Relaxed structures from a DFT study of HCl adsorbed on Si(111), with one F on each top Si atom

They can include metastable forms and reference structures, such as a clean host or a free molecule. Learned potentials proposed many of the starting structures, and made any amorphous part.

A slab (ClF9H10Si54), relaxed in r2SCAN+rVV10 with the first 27 atoms held:
74
Lattice="11.531 0 0 -5.7655 9.9862 0 0 0 27" pbc="T T F"
H 1.922 1.11 5
H 5.766 1.11 5
H 9.609 1.11 5
H 0 4.438 5
H 3.844 4.438 5
H 7.687 4.438 5
H -1.922 7.767 5
H 1.922 7.767 5
H 5.766 7.767 5
Si 1.922 1.11 6.495
Si 5.766 1.11 6.495
Si 9.609 1.11 6.495
Si 0 4.438 6.495
Si 3.844 4.438 6.495
Si 7.687 4.438 6.495
Si -1.922 7.767 6.495
Si 1.922 7.767 6.495
Si 5.766 7.767 6.495
Si 0 0 7.28
Si 3.844 0 7.28
Si 7.687 0 7.28
Si -1.922 3.329 7.28
Si 1.922 3.329 7.28
Si 5.766 3.329 7.28
Si -3.844 6.657 7.28
Si 0 6.657 7.28
Si 3.844 6.657 7.28
Si 3.844 0.002 9.631
Si -1.921 3.329 9.626
Si 1.925 3.326 9.63
Si 5.763 3.326 9.63
Si -3.842 6.656 9.627
Si 0 6.656 9.627
Si 3.844 6.657 9.627
Si -5.765 9.985 9.628
Si 1.923 9.985 9.628
Si 0 2.219 10.409
Si 3.845 2.218 10.432
Si 7.689 2.219 10.409
Si -1.921 5.546 10.416
Si 1.923 5.546 10.409
Si 5.767 5.546 10.409
Si -3.842 8.875 10.412
Si 0.001 8.875 10.413
Si 3.845 8.876 10.414
Si -0.001 2.219 12.762
Si 3.845 2.213 12.797
Si 7.69 2.218 12.762
Si -1.921 5.547 12.772
Si 1.92 5.548 12.762
Si 5.769 5.548 12.762
Si -3.842 8.874 12.766
Si 0 8.874 12.767
Si 3.844 8.876 12.769
Si 1.911 1.103 13.532
Si 5.779 1.103 13.532
Si 9.611 1.11 13.524
Si 0.002 4.435 13.525
Si 3.845 4.445 13.519
Si 7.688 4.435 13.525
Si -1.921 7.766 13.528
Si 1.923 7.765 13.525
Si 5.767 7.765 13.525
F 1.868 1.086 15.131
F 5.823 1.086 15.131
F 9.611 1.113 15.126
F 0.014 4.433 15.127
F 7.678 4.433 15.127
F 3.847 4.49 15.13
F -1.92 7.768 15.13
F 1.924 7.756 15.127
F 5.767 7.756 15.127
H 3.859 3.424 17.112
Cl 3.849 2.246 17.614

A slab (ClF9H10Si54), relaxed in r2SCAN+rVV10 with the first 27 atoms held:
74
Lattice="11.531 0 0 -5.7655 9.9862 0 0 0 27" pbc="T T F"
H 1.922 1.11 5
H 5.766 1.11 5
H 9.609 1.11 5
H 0 4.438 5
H 3.844 4.438 5
H 7.687 4.438 5
H -1.922 7.767 5
H 1.922 7.767 5
H 5.766 7.767 5
Si 1.922 1.11 6.495
Si 5.766 1.11 6.495
Si 9.609 1.11 6.495
Si 0 4.438 6.495
Si 3.844 4.438 6.495
Si 7.687 4.438 6.495
Si -1.922 7.767 6.495
Si 1.922 7.767 6.495
Si 5.766 7.767 6.495
Si 0 0 7.28
Si 3.844 0 7.28
Si 7.687 0 7.28
Si -1.922 3.329 7.28
Si 1.922 3.329 7.28
Si 5.766 3.329 7.28
Si -3.844 6.657 7.28
Si 0 6.657 7.28
Si 3.844 6.657 7.28
Si 0.001 0.002 9.631
Si 3.844 -0.001 9.628
Si 7.688 -0.001 9.628
Si -1.919 3.326 9.63
Si 1.92 3.326 9.63
Si 5.766 3.329 9.627
Si -3.845 6.657 9.627
Si 0.001 6.658 9.627
Si 3.846 6.657 9.627
Si 0.001 2.219 10.431
Si 3.845 2.219 10.41
Si 7.688 2.219 10.411
Si -1.921 5.547 10.408
Si 1.923 5.547 10.408
Si 5.767 5.547 10.416
Si -3.843 8.876 10.413
Si 0.001 8.876 10.414
Si 3.845 8.875 10.413
Si 0.001 2.216 12.795
Si 3.846 2.219 12.763
Si 7.687 2.219 12.763
Si -1.924 5.549 12.761
Si 1.925 5.549 12.761
Si 5.766 5.547 12.772
Si -3.844 8.875 12.767
Si 0.001 8.877 12.77
Si 3.845 8.875 12.767
Si 1.933 1.104 13.532
Si 5.767 1.11 13.525
Si 9.6 1.104 13.532
Si 0.001 4.448 13.518
Si 3.843 4.436 13.525
Si 7.69 4.436 13.525
Si -1.921 7.766 13.524
Si 1.923 7.766 13.524
Si 5.767 7.767 13.528
F 1.972 1.088 15.132
F 5.767 1.113 15.127
F 9.562 1.088 15.131
F 3.832 4.435 15.127
F 7.702 4.435 15.127
F 0.002 4.496 15.128
F -1.919 7.755 15.127
F 1.922 7.755 15.127
F 5.767 7.767 15.13
H -0.001 3.462 17.109
Cl 0 2.294 17.633

A slab (ClF9H10Si54), relaxed in r2SCAN+rVV10 with the first 27 atoms held:
74
Lattice="11.531 0 0 -5.7655 9.9862 0 0 0 27" pbc="T T F"
H 1.922 1.11 5
H 5.766 1.11 5
H 9.609 1.11 5
H 0 4.438 5
H 3.844 4.438 5
H 7.687 4.438 5
H -1.922 7.767 5
H 1.922 7.767 5
H 5.766 7.767 5
Si 1.922 1.11 6.495
Si 5.766 1.11 6.495
Si 9.609 1.11 6.495
Si 0 4.438 6.495
Si 3.844 4.438 6.495
Si 7.687 4.438 6.495
Si -1.922 7.767 6.495
Si 1.922 7.767 6.495
Si 5.766 7.767 6.495
Si 0 0 7.28
Si 3.844 0 7.28
Si 7.687 0 7.28
Si -1.922 3.329 7.28
Si 1.922 3.329 7.28
Si 5.766 3.329 7.28
Si -3.844 6.657 7.28
Si 0 6.657 7.28
Si 3.844 6.657 7.28
Si 3.844 0 9.627
Si -1.921 3.335 9.631
Si 1.923 3.329 9.627
Si 5.765 3.329 9.627
Si -3.839 6.654 9.632
Si -0.004 6.654 9.632
Si 3.844 6.657 9.628
Si 1.924 9.984 9.625
Si 5.764 9.984 9.625
Si 0 2.217 10.404
Si 3.845 2.219 10.414
Si 7.689 2.217 10.404
Si -1.921 5.549 10.446
Si 1.922 5.548 10.413
Si 5.767 5.548 10.413
Si -3.844 8.876 10.407
Si 0.003 8.876 10.407
Si 3.845 8.875 10.415
Si 0 2.216 12.754
Si 3.844 2.219 12.77
Si 7.688 2.216 12.754
Si 1.923 5.547 12.768
Si 5.766 5.548 12.768
Si -1.921 5.551 12.818
Si -3.846 8.878 12.758
Si 0.004 8.878 12.758
Si 3.844 8.875 12.772
Si 1.92 1.108 13.52
Si 5.77 1.108 13.521
Si 9.61 1.112 13.518
Si 0.013 4.424 13.533
Si 3.845 4.438 13.526
Si 7.677 4.425 13.534
Si -1.921 7.789 13.531
Si 1.921 7.766 13.526
Si 5.769 7.766 13.525
F 1.91 1.107 15.123
F 5.78 1.107 15.123
F 9.612 1.131 15.123
F 0.066 4.364 15.133
F 3.845 4.439 15.129
F 7.627 4.367 15.134
F 1.916 7.769 15.128
F 5.775 7.769 15.128
F -1.921 7.884 15.13
Cl -1.906 5.753 17.369
H -1.87 4.499 17.625

A slab (ClF9H10Si54), relaxed in r2SCAN+rVV10 with the first 27 atoms held:
74
Lattice="11.531 0 0 -5.7655 9.9862 0 0 0 27" pbc="T T F"
H 1.922 1.11 5
H 5.766 1.11 5
H 9.609 1.11 5
H 0 4.438 5
H 3.844 4.438 5
H 7.687 4.438 5
H -1.922 7.767 5
H 1.922 7.767 5
H 5.766 7.767 5
Si 1.922 1.11 6.495
Si 5.766 1.11 6.495
Si 9.609 1.11 6.495
Si 0 4.438 6.495
Si 3.844 4.438 6.495
Si 7.687 4.438 6.495
Si -1.922 7.767 6.495
Si 1.922 7.767 6.495
Si 5.766 7.767 6.495
Si 0 0 7.28
Si 3.844 0 7.28
Si 7.687 0 7.28
Si -1.922 3.329 7.28
Si 1.922 3.329 7.28
Si 5.766 3.329 7.28
Si -3.844 6.657 7.28
Si 0 6.657 7.28
Si 3.844 6.657 7.28
Si 0.001 0 9.628
Si 3.843 0 9.628
Si 7.689 0 9.628
Si -1.921 3.328 9.629
Si 1.922 3.328 9.629
Si 5.766 3.33 9.629
Si 0.001 6.657 9.626
Si 3.846 6.657 9.629
Si 7.687 6.657 9.629
Si 0.001 2.218 10.416
Si 3.845 2.219 10.414
Si 7.688 2.219 10.415
Si -1.921 5.548 10.411
Si 1.923 5.548 10.411
Si 5.767 5.547 10.42
Si -3.843 8.876 10.414
Si 0.001 8.876 10.408
Si 3.845 8.876 10.414
Si 0.001 2.219 12.773
Si 3.843 2.221 12.77
Si 7.689 2.221 12.771
Si -1.92 5.548 12.765
Si 1.921 5.548 12.765
Si 5.766 5.547 12.778
Si -3.844 8.876 12.769
Si 0.001 8.873 12.761
Si 3.845 8.876 12.768
Si 1.924 1.108 13.528
Si 5.766 1.105 13.514
Si 9.61 1.107 13.528
Si 0.001 4.439 13.527
Si 3.84 4.44 13.529
Si 7.693 4.44 13.53
Si -1.921 7.766 13.524
Si 1.923 7.766 13.524
Si 5.767 7.767 13.53
F 1.931 1.105 15.13
F 5.766 1.081 15.126
F 9.603 1.105 15.131
F 0.002 4.444 15.128
F 3.817 4.44 15.129
F 7.718 4.441 15.13
F -1.914 7.771 15.126
F 1.918 7.771 15.126
F 5.767 7.776 15.132
H 5.738 2.187 17.028
Cl 5.763 3.271 17.708
